Relaxed structures: F-43m SiC(110) on P3221 SiO2(10-10)

6 cells of SiC(110) on 3 of SiO2(10-10), with [1-1-2] along [0001]; the film is strained by +1.0% and −3.0% in the plane and +0.3% along its normal. The learned potential PET-MAD placed the film on the substrate, for up to three pairs of terminations. DFT then relaxed up to 6 Å on each side of the interface, with the rest of the substrate held and the rest of the film rigid, and the same atoms of each slab alone.

The interface (72 C, 90 O and 117 Si atoms), relaxed in r2SCAN+rVV10:
279
Lattice="0 5.3827 0 -14.622 0 0 0 0 53.76" pbc="T T F"
O -10.149 4.505 7.254
O -5.275 4.505 7.254
O -0.401 4.505 7.254
Si -9.779 3.753 8.505
Si -4.905 3.753 8.505
Si -0.031 3.753 8.505
O -10.487 2.419 9.047
O -5.613 2.419 9.047
O -0.739 2.419 9.047
O -13.547 4.196 9.601
O -8.673 4.196 9.601
O -3.799 4.196 9.601
O -12.494 1.178 10.191
O -7.62 1.178 10.191
O -2.746 1.178 10.191
Si -11.027 1.794 10.437
Si -6.153 1.794 10.437
Si -1.279 1.794 10.437
Si -13.462 5.38 10.712
Si -8.588 5.38 10.712
Si -3.714 5.38 10.712
O -10.067 0.599 10.943
O -5.193 0.599 10.943
O -0.319 0.599 10.943
O -11.06 2.972 11.539
O -6.186 2.972 11.539
O -1.312 2.972 11.539
O -12.926 4.76 12.096
O -8.052 4.76 12.096
O -3.178 4.76 12.096
Si -12.003 3.579 12.699
Si -7.129 3.579 12.699
Si -2.255 3.579 12.699
O -12.946 2.396 13.263
O -8.072 2.396 13.263
O -3.198 2.396 13.263
O -11.078 4.193 13.864
O -6.204 4.193 13.864
O -1.33 4.193 13.864
O -10.093 1.19 14.432
O -5.219 1.19 14.432
O -0.345 1.19 14.432
Si -13.49 1.794 14.658
Si -8.616 1.794 14.658
Si -3.742 1.794 14.658
Si -11.053 0 14.958
Si -6.179 0 14.958
Si -1.305 0 14.958
O -12.53 0.604 15.184
O -7.656 0.604 15.184
O -2.782 0.604 15.184
O -13.515 2.984 15.752
O -8.641 2.984 15.752
O -3.767 2.984 15.752
O -10.51 4.779 16.35
O -5.636 4.779 16.35
O -0.762 4.779 16.35
Si -14.449 3.588 16.919
Si -9.575 3.588 16.919
Si -4.701 3.588 16.919
O -10.51 2.398 17.487
O -5.636 2.398 17.487
O -0.762 2.398 17.487
O -13.515 4.193 18.085
O -8.641 4.193 18.085
O -3.767 4.193 18.085
O -12.53 1.19 18.653
O -7.656 1.19 18.653
O -2.782 1.19 18.653
Si -11.053 1.794 18.879
Si -6.179 1.794 18.879
Si -1.305 1.794 18.879
Si -13.49 0 19.179
Si -8.616 0 19.179
Si -3.742 0 19.179
O -10.093 0.604 19.405
O -5.219 0.604 19.405
O -0.345 0.604 19.405
O -11.078 2.984 19.974
O -6.204 2.984 19.974
O -1.33 2.984 19.974
O -12.947 4.779 20.571
O -8.073 4.779 20.571
O -3.199 4.779 20.571
Si -12.012 3.588 21.14
Si -7.138 3.588 21.14
Si -2.264 3.588 21.14
O -12.947 2.398 21.708
O -8.073 2.398 21.708
O -3.199 2.398 21.708
O -11.078 4.193 22.306
O -6.204 4.193 22.306
O -1.33 4.193 22.306
O -10.093 1.19 22.874
O -5.219 1.19 22.874
O -0.345 1.19 22.874
Si -13.49 1.794 23.1
Si -8.616 1.794 23.1
Si -3.742 1.794 23.1
Si -6.175 0.014 23.358
Si -11.046 5.369 23.417
Si -1.292 5.376 23.409
O -12.525 0.6 23.606
O -7.644 0.608 23.625
O -2.781 0.586 23.616
O -3.589 2.995 24.206
O -13.56 2.9 24.304
O -8.832 2.873 24.258
O -5.444 4.844 24.641
O -10.604 4.677 24.816
O -0.681 4.8 24.79
Si -4.554 3.708 25.297
Si -9.834 3.384 25.432
Si -14.294 3.74 25.473
O -5.598 2.488 25.611
O -10.902 2.349 26.164
O -13.182 4.479 26.436
O -0.521 2.849 26.529
O -8.726 3.826 26.523
O -3.799 4.482 26.507
O -6.731 0.151 26.585
Si -5.994 1.555 26.834
O -9.113 0.95 26.905
O -2.133 1.062 26.981
Si -8.121 5.091 27.276
Si -3.401 0.273 27.598
Si -10.398 1.603 27.619
O -4.677 1.252 27.712
Si -1.453 2.348 27.749
O -6.819 2.389 27.917
Si -13.4 4.904 27.979
O -12.841 1.099 28.132
O -2.748 3.142 28.297
O -0.379 4.886 28.269
O -10.2 2.978 28.446
C -2.962 0.112 29.442
C -10.36 0.345 29.351
Si -13.381 2.049 29.432
C -0.592 1.976 29.41
C -12.751 3.838 29.383
Si -8.491 0.173 29.524
Si -6.196 2.29 29.474
Si -10.918 3.941 29.531
Si -1.141 0.195 29.556
C -5.351 3.843 29.605
Si -3.57 3.772 29.583
C -7.868 1.842 29.975
Si -3.622 1.097 30.937
C -12.787 1.162 30.988
Si -10.935 1.199 30.965
C -5.481 1.154 30.96
Si -1.167 2.891 30.997
Si -13.355 4.73 31.014
Si -6.021 4.737 31.013
C -2.995 2.855 31.071
C -10.396 3.014 31.086
C -7.894 4.697 31.08
C -0.57 4.683 31.06
Si -8.574 2.978 31.171
C -3.04 0.213 32.535
C -10.349 0.282 32.545
Si -1.189 0.222 32.576
Si -8.498 0.251 32.593
Si -13.365 2.037 32.563
C -7.897 2.028 32.643
C -0.582 2.011 32.561
Si -6.043 2.051 32.553
C -12.789 3.841 32.572
C -5.47 3.84 32.596
Si -3.621 3.799 32.577
Si -10.954 3.875 32.613
C -12.779 1.143 34.112
C -5.468 1.139 34.107
Si -3.621 1.127 34.096
Si -10.934 1.158 34.112
C -3.03 2.919 34.124
Si -1.186 2.924 34.109
C -10.346 2.951 34.131
Si -13.382 4.735 34.119
C -7.91 4.731 34.129
Si -6.055 4.729 34.12
C -0.604 4.721 34.124
Si -8.5 2.951 34.154
C -10.346 0.242 35.661
Si -8.498 0.245 35.661
C -3.035 0.242 35.661
Si -1.187 0.245 35.661
Si -13.372 2.04 35.661
C -7.909 2.036 35.661
Si -6.061 2.04 35.661
C -0.598 2.036 35.661
C -12.783 3.831 35.661
Si -10.935 3.834 35.661
C -5.472 3.831 35.661
Si -3.624 3.834 35.661
C -12.783 1.139 37.204
Si -10.935 1.143 37.204
C -5.472 1.139 37.204
Si -3.624 1.143 37.204
C -10.346 2.933 37.204
Si -8.498 2.937 37.204
C -3.035 2.933 37.204
Si -1.187 2.937 37.204
Si -13.372 4.731 37.204
C -7.909 4.728 37.204
Si -6.061 4.731 37.204
C -0.598 4.728 37.204
C -10.346 0.242 38.746
Si -8.498 0.245 38.746
C -3.035 0.242 38.746
Si -1.187 0.245 38.746
Si -13.372 2.04 38.746
C -7.909 2.036 38.746
Si -6.061 2.04 38.746
C -0.598 2.036 38.746
C -12.783 3.831 38.746
Si -10.935 3.834 38.746
C -5.472 3.831 38.746
Si -3.624 3.834 38.746
C -12.783 1.139 40.289
Si -10.935 1.143 40.289
C -5.472 1.139 40.289
Si -3.624 1.143 40.289
C -10.346 2.933 40.289
Si -8.498 2.937 40.289
C -3.035 2.933 40.289
Si -1.187 2.937 40.289
Si -13.372 4.731 40.289
C -7.909 4.728 40.289
Si -6.061 4.731 40.289
C -0.598 4.728 40.289
C -10.345 0.24 41.825
Si -8.497 0.244 41.831
C -3.034 0.24 41.825
Si -1.186 0.244 41.831
Si -13.371 2.038 41.831
C -7.908 2.034 41.825
Si -6.06 2.038 41.831
C -0.597 2.034 41.825
C -12.782 3.828 41.825
Si -10.934 3.832 41.831
C -5.471 3.828 41.825
Si -3.623 3.832 41.831
Si -10.937 1.144 43.348
Si -3.626 1.144 43.348
Si -8.5 2.938 43.348
Si -1.189 2.938 43.348
Si -13.374 4.733 43.348
Si -6.063 4.733 43.348
C -12.786 1.142 43.375
C -5.475 1.142 43.375
C -10.349 2.936 43.375
C -3.038 2.936 43.375
C -7.912 4.73 43.375
C -0.601 4.73 43.375
C -10.334 0.223 44.916
C -3.023 0.223 44.916
C -7.897 2.017 44.916
C -0.586 2.017 44.916
C -12.771 3.811 44.916
C -5.46 3.811 44.916
Si -8.499 0.244 44.959
Si -1.188 0.244 44.959
Si -13.373 2.038 44.959
Si -6.062 2.038 44.959
Si -10.936 3.832 44.959
Si -3.625 3.832 44.959
Si -11.056 1.33 46.199
Si -3.745 1.33 46.199
Si -8.619 3.124 46.199
Si -1.308 3.124 46.199
Si -13.493 4.918 46.199
Si -6.182 4.918 46.199
C -12.77 1.116 46.447
C -5.459 1.116 46.447
C -10.333 2.91 46.447
C -3.022 2.91 46.447
C -7.896 4.704 46.447
C -0.585 4.704 46.447

The strained slab of F-43m SiC(110) alone (72 C and 72 Si atoms), relaxed in r2SCAN+rVV10:
144
Lattice="0 5.3827 0 -14.622 0 0 0 0 30.24" pbc="T T F"
C -10.341 0.175 6.632
C -3.03 0.175 6.633
C -7.905 1.969 6.633
C -0.593 1.969 6.633
C -12.778 3.764 6.633
C -5.468 3.764 6.633
Si -8.612 0.369 6.872
Si -1.301 0.369 6.873
Si -13.486 2.163 6.873
Si -6.175 2.163 6.872
Si -11.049 3.957 6.872
Si -3.738 3.957 6.873
Si -10.933 1.093 8.124
Si -3.623 1.093 8.125
Si -8.497 2.887 8.124
Si -1.186 2.887 8.125
Si -13.371 4.681 8.125
Si -6.06 4.682 8.125
C -12.77 1.073 8.169
C -5.459 1.073 8.169
C -10.333 2.867 8.169
C -3.022 2.867 8.169
C -7.896 4.661 8.169
C -0.585 4.661 8.169
C -10.347 0.207 9.717
Si -8.498 0.208 9.735
C -3.035 0.206 9.717
Si -1.187 0.208 9.735
Si -13.373 2.003 9.735
C -7.91 2.001 9.717
Si -6.062 2.002 9.735
C -0.599 2.001 9.717
C -12.783 3.796 9.717
Si -10.935 3.797 9.735
C -5.473 3.795 9.717
Si -3.625 3.796 9.735
C -12.777 1.095 11.264
Si -10.929 1.097 11.26
C -5.466 1.094 11.265
Si -3.618 1.097 11.259
C -10.34 2.889 11.264
Si -8.492 2.891 11.26
C -3.029 2.889 11.265
Si -1.181 2.891 11.26
Si -13.366 4.686 11.26
C -7.903 4.683 11.264
Si -6.055 4.685 11.259
C -0.592 4.683 11.265
C -10.342 0.2 12.806
Si -8.494 0.203 12.806
C -3.031 0.2 12.806
Si -1.183 0.203 12.806
Si -13.368 1.998 12.806
C -7.905 1.994 12.806
Si -6.057 1.998 12.806
C -0.594 1.994 12.806
C -12.779 3.789 12.806
Si -10.931 3.792 12.806
C -5.468 3.789 12.806
Si -3.62 3.792 12.806
C -12.779 1.097 14.348
Si -10.931 1.101 14.348
C -5.468 1.097 14.348
Si -3.62 1.101 14.348
C -10.342 2.891 14.348
Si -8.494 2.895 14.348
C -3.031 2.891 14.348
Si -1.183 2.895 14.348
Si -13.368 4.689 14.348
C -7.905 4.686 14.348
Si -6.057 4.689 14.348
C -0.594 4.686 14.348
C -10.342 0.2 15.89
Si -8.494 0.203 15.891
C -3.031 0.2 15.89
Si -1.183 0.203 15.891
Si -13.368 1.998 15.891
C -7.905 1.994 15.89
Si -6.057 1.998 15.891
C -0.594 1.994 15.89
C -12.779 3.789 15.89
Si -10.931 3.792 15.891
C -5.468 3.789 15.89
Si -3.62 3.792 15.891
C -12.779 1.097 17.433
Si -10.931 1.101 17.433
C -5.468 1.097 17.433
Si -3.62 1.101 17.433
C -10.342 2.891 17.433
Si -8.494 2.895 17.433
C -3.031 2.891 17.433
Si -1.183 2.895 17.433
Si -13.368 4.689 17.433
C -7.905 4.686 17.433
Si -6.057 4.689 17.433
C -0.594 4.686 17.433
C -10.341 0.198 18.97
Si -8.493 0.202 18.975
C -3.03 0.198 18.97
Si -1.182 0.202 18.975
Si -13.367 1.996 18.975
C -7.904 1.992 18.97
Si -6.056 1.996 18.975
C -0.593 1.992 18.97
C -12.778 3.786 18.97
Si -10.93 3.79 18.975
C -5.467 3.786 18.97
Si -3.619 3.79 18.975
C -12.782 1.1 20.52
Si -10.933 1.102 20.492
C -5.471 1.1 20.52
Si -3.622 1.102 20.492
C -10.345 2.894 20.52
Si -8.496 2.896 20.492
C -3.034 2.894 20.52
Si -1.185 2.896 20.492
Si -13.37 4.691 20.492
C -7.908 4.688 20.52
Si -6.059 4.691 20.492
C -0.597 4.688 20.52
C -10.33 0.181 22.06
Si -8.495 0.202 22.103
C -3.019 0.181 22.06
Si -1.184 0.202 22.103
Si -13.369 1.996 22.103
C -7.893 1.975 22.06
Si -6.058 1.996 22.103
C -0.582 1.975 22.06
C -12.767 3.769 22.06
Si -10.932 3.79 22.103
C -5.456 3.769 22.06
Si -3.621 3.79 22.103
Si -11.052 1.288 23.343
Si -3.741 1.288 23.343
Si -8.615 3.082 23.343
Si -1.304 3.082 23.343
Si -13.489 4.876 23.343
Si -6.178 4.876 23.343
C -12.766 1.074 23.591
C -5.455 1.074 23.591
C -10.329 2.868 23.591
C -3.018 2.868 23.591
C -7.892 4.662 23.591
C -0.581 4.662 23.591

The interface (72 C, 90 O and 117 Si atoms), relaxed in r2SCAN+rVV10:
279
Lattice="0 5.3827 0 -14.622 0 0 0 0 51.84" pbc="T T F"
O -13.638 3.945 6.56
O -8.764 3.945 6.56
O -3.89 3.945 6.56
O -11.87 0.761 6.799
O -6.996 0.761 6.799
O -2.122 0.761 6.799
Si -13.154 5.165 7.349
Si -8.28 5.165 7.349
Si -3.406 5.165 7.349
Si -10.784 1.584 7.567
Si -5.91 1.584 7.567
Si -1.036 1.584 7.567
O -14.216 1.032 7.656
O -9.342 1.032 7.656
O -4.468 1.032 7.656
O -11.064 2.802 8.511
O -6.19 2.802 8.511
O -1.316 2.802 8.511
O -12.652 4.863 8.914
O -7.778 4.863 8.914
O -2.904 4.863 8.914
Si -11.986 3.586 9.609
Si -7.112 3.586 9.609
Si -2.238 3.586 9.609
O -12.996 2.469 10.184
O -8.122 2.469 10.184
O -3.248 2.469 10.184
O -11.05 4.16 10.795
O -6.176 4.16 10.795
O -1.302 4.16 10.795
O -10.09 1.18 11.318
O -5.216 1.18 11.318
O -0.342 1.18 11.318
Si -13.493 1.802 11.563
Si -8.619 1.802 11.563
Si -3.745 1.802 11.563
Si -11.053 0 11.864
Si -6.179 0 11.864
Si -1.305 0 11.864
O -12.53 0.604 12.09
O -7.656 0.604 12.09
O -2.782 0.604 12.09
O -13.515 2.984 12.658
O -8.641 2.984 12.658
O -3.767 2.984 12.658
O -10.51 4.779 13.256
O -5.636 4.779 13.256
O -0.762 4.779 13.256
Si -14.449 3.588 13.825
Si -9.575 3.588 13.825
Si -4.701 3.588 13.825
O -10.51 2.398 14.393
O -5.636 2.398 14.393
O -0.762 2.398 14.393
O -13.515 4.193 14.991
O -8.641 4.193 14.991
O -3.767 4.193 14.991
O -12.53 1.19 15.559
O -7.656 1.19 15.559
O -2.782 1.19 15.559
Si -11.053 1.794 15.785
Si -6.179 1.794 15.785
Si -1.305 1.794 15.785
Si -13.49 0 16.085
Si -8.616 0 16.085
Si -3.742 0 16.085
O -10.093 0.604 16.311
O -5.219 0.604 16.311
O -0.345 0.604 16.311
O -11.078 2.984 16.879
O -6.204 2.984 16.879
O -1.33 2.984 16.879
O -12.947 4.779 17.477
O -8.073 4.779 17.477
O -3.199 4.779 17.477
Si -12.012 3.588 18.046
Si -7.138 3.588 18.046
Si -2.264 3.588 18.046
O -12.947 2.398 18.614
O -8.073 2.398 18.614
O -3.199 2.398 18.614
O -11.078 4.193 19.212
O -6.204 4.193 19.212
O -1.33 4.193 19.212
O -10.093 1.19 19.78
O -5.219 1.19 19.78
O -0.345 1.19 19.78
Si -13.49 1.794 20.006
Si -8.616 1.794 20.006
Si -3.742 1.794 20.006
Si -11.053 0 20.306
Si -6.179 0 20.306
Si -1.305 0 20.306
O -12.53 0.604 20.532
O -7.656 0.604 20.532
O -2.782 0.604 20.532
O -13.515 2.984 21.1
O -8.641 2.984 21.1
O -3.767 2.984 21.1
O -10.509 4.779 21.698
O -5.637 4.752 21.694
O -0.708 4.836 21.695
Si -14.445 3.606 22.247
Si -4.735 3.543 22.279
Si -9.525 3.636 22.279
O -5.646 2.316 22.83
O -0.848 2.521 22.826
O -10.396 2.46 22.953
O -13.475 4.079 23.428
O -8.542 4.315 23.359
O -2.707 0.983 23.55
O -3.912 4.098 23.564
O -12.38 1.01 23.808
Si -1.361 1.679 24.082
Si -11.014 1.736 24.248
O -7.439 1.11 24.343
Si -6.034 1.904 24.355
Si -13.418 5.338 24.428
Si -3.609 0.02 24.472
O -0.245 0.63 24.56
Si -8.528 5.335 24.61
O -9.97 0.64 24.826
O -4.917 0.86 24.945
O -6.158 3.329 25.157
O -1.792 2.549 25.378
O -11.367 2.8 25.393
O -2.635 4.973 25.73
O -12.955 4.768 25.859
O -8.236 4.476 25.97
Si -2.554 3.486 26.416
Si -12.413 3.381 26.509
Si -6.935 3.642 26.58
O -13.626 2.276 26.849
O -4.147 3.36 26.841
O -6.959 2.086 27.108
Si -13.484 1.335 28.227
C -2.025 3.226 28.235
C -6.822 4.772 28.191
Si -6.248 1.2 28.301
Si -3.868 2.952 28.429
Si -11.124 3.106 28.409
C -9.329 3.146 28.435
C -14.184 5.038 28.355
C -4.469 1.27 28.477
C -11.724 1.386 28.589
Si -8.611 4.721 28.558
Si -1.268 4.831 28.592
Si -1.357 2.238 29.772
C -14.142 2.263 29.811
Si -6.249 3.916 29.846
Si -13.565 4.063 29.825
Si -11.104 0.385 29.927
C -9.254 0.419 29.885
Si -3.858 0.373 29.888
C -2.005 0.477 29.884
C -6.848 2.131 29.872
Si -8.694 2.203 29.855
C -11.733 4.026 29.945
C -4.422 3.97 29.884
Si -13.563 1.332 31.385
Si -6.251 1.274 31.421
Si -11.13 3.096 31.442
C -9.278 3.084 31.441
Si -3.82 3.07 31.422
C -1.963 3.118 31.364
C -14.153 4.922 31.422
Si -8.678 4.863 31.446
C -6.836 4.856 31.397
Si -1.37 4.915 31.436
C -11.714 1.31 31.462
C -4.404 1.282 31.46
Si -1.373 2.211 32.941
Si -11.127 0.399 32.979
C -9.277 0.401 32.967
Si -3.816 0.397 32.978
C -1.968 0.416 32.97
C -14.15 2.214 32.951
Si -8.687 2.192 32.97
C -6.841 2.184 32.966
Si -13.56 4.008 32.956
C -11.715 3.997 32.982
Si -6.246 3.974 32.959
C -4.396 3.985 32.965
Si -13.56 1.299 34.508
C -11.712 1.302 34.508
Si -6.249 1.299 34.508
C -4.401 1.302 34.508
Si -11.123 3.093 34.508
C -9.275 3.096 34.508
Si -3.812 3.093 34.508
C -1.964 3.096 34.508
C -14.149 4.891 34.508
Si -8.686 4.887 34.508
C -6.838 4.891 34.508
Si -1.375 4.887 34.508
Si -11.123 0.401 36.051
C -9.275 0.405 36.051
Si -3.812 0.401 36.051
C -1.964 0.405 36.051
C -14.149 2.199 36.051
Si -8.686 2.196 36.051
C -6.838 2.199 36.051
Si -1.375 2.196 36.051
Si -13.56 3.99 36.051
C -11.712 3.993 36.051
Si -6.249 3.99 36.051
C -4.401 3.993 36.051
Si -13.56 1.299 37.593
C -11.712 1.302 37.593
Si -6.249 1.299 37.593
C -4.401 1.302 37.593
Si -11.123 3.093 37.593
C -9.275 3.096 37.593
Si -3.812 3.093 37.593
C -1.964 3.096 37.593
C -14.149 4.891 37.593
Si -8.686 4.887 37.593
C -6.838 4.891 37.593
Si -1.375 4.887 37.593
Si -11.123 0.401 39.136
C -9.275 0.405 39.136
Si -3.812 0.401 39.136
C -1.964 0.405 39.136
C -14.149 2.199 39.136
Si -8.686 2.196 39.136
C -6.838 2.199 39.136
Si -1.375 2.196 39.136
Si -13.56 3.99 39.136
C -11.712 3.993 39.136
Si -6.249 3.99 39.136
C -4.401 3.993 39.136
Si -13.561 1.3 40.678
C -11.713 1.304 40.672
Si -6.25 1.3 40.678
C -4.402 1.304 40.672
Si -11.124 3.095 40.678
C -9.276 3.099 40.672
Si -3.813 3.095 40.678
C -1.965 3.099 40.672
C -14.15 4.893 40.672
Si -8.687 4.889 40.678
C -6.839 4.893 40.672
Si -1.376 4.889 40.678
Si -11.121 0.4 42.195
C -9.271 0.402 42.222
Si -3.81 0.4 42.195
C -1.961 0.402 42.222
C -14.146 2.197 42.222
Si -8.684 2.194 42.195
C -6.835 2.197 42.222
Si -1.373 2.194 42.195
Si -13.558 3.989 42.195
C -11.709 3.991 42.222
Si -6.247 3.989 42.195
C -4.398 3.991 42.222
Si -13.559 1.3 43.806
C -11.724 1.321 43.763
Si -6.248 1.3 43.806
C -4.413 1.321 43.763
Si -11.122 3.095 43.806
C -9.287 3.116 43.763
Si -3.811 3.095 43.806
C -1.976 3.116 43.763
C -14.161 4.91 43.763
Si -8.685 4.889 43.806
C -6.85 4.91 43.763
Si -1.374 4.889 43.806
Si -11.001 0.214 45.046
Si -3.69 0.214 45.046
Si -8.564 2.008 45.046
Si -1.253 2.008 45.046
Si -13.438 3.803 45.046
Si -6.127 3.803 45.046
C -9.288 0.428 45.294
C -1.977 0.428 45.294
C -14.162 2.223 45.294
C -6.851 2.223 45.294
C -11.725 4.017 45.294
C -4.414 4.017 45.294
